Relaxed point defects in TbCeSe3 (Fddd)

Each is one defect in a periodic cell, named by the atoms that it adds and removes. Nearby atoms may have rearranged, and its site needn't be the most stable one. Unless it was free, the lattice is the bulk crystal's, which may come from another functional.

One Tb vacancy (Ce12Se36Tb11, net moment 5.8 μB), relaxed in r2SCAN:
59
Lattice="-11.9002 0 0 5.9501 0 12.3406 -17.8503 13.0222 0" pbc="T T T"
Tb -16.348 5.398 1.012
Tb -22.328 9.794 1.012
Se -1.582 0.879 1.138
Se -7.343 1.292 1.138
Se -7.324 5.293 1.093
Se -13.478 5.592 1.077
Se -13.297 9.6 1.077
Se -19.451 9.899 1.093
Ce -13.203 3.196 2.836
Ce -25.473 11.997 2.836
Ce -19.338 7.596 2.936
Se -4.42 3.439 3.075
Se -16.359 7.401 3.092
Se -10.416 7.791 3.092
Se -22.355 11.754 3.075
Ce -7.467 3.219 3.209
Ce -19.308 11.974 3.209
Se -10.339 3.207 3.318
Ce -13.388 7.596 3.265
Se -16.436 11.985 3.318
Se -7.542 0.927 5.064
Tb -10.413 1.085 5.148
Se -1.383 1.244 5.064
Se -13.478 5.249 5.062
Se -7.31 5.566 5.085
Se -19.465 9.627 5.085
Se -13.297 9.943 5.062
Tb -16.345 5.371 5.158
Tb -22.331 9.822 5.158
Tb -7.438 7.596 7.141
Tb -1.489 3.238 7.159
Se -16.466 7.448 7.232
Se -10.31 7.744 7.232
Tb -13.386 11.955 7.159
Se -10.53 3.094 7.316
Se -4.351 3.37 7.261
Se -22.425 11.822 7.261
Se -16.245 12.098 7.316
Ce -10.428 5.428 9.095
Ce -16.348 9.765 9.095
Se -13.378 5.233 9.245
Se -7.436 5.616 9.238
Se -19.339 9.576 9.238
Se -13.398 9.959 9.245
Se -7.439 0.911 9.278
Ce -4.463 1.085 9.261
Se -1.487 1.26 9.278
Ce -4.437 5.409 9.397
Ce -10.438 9.784 9.397
Ce 1.488 1.085 9.47
Se -4.351 3.214 11.19
Se -22.425 11.979 11.19
Se -10.529 3.436 11.253
Se -10.306 7.45 11.252
Tb -7.438 7.596 11.333
Se -16.47 7.743 11.252
Se -16.246 11.756 11.253
Tb -1.547 3.214 11.41
Tb -13.328 11.978 11.41
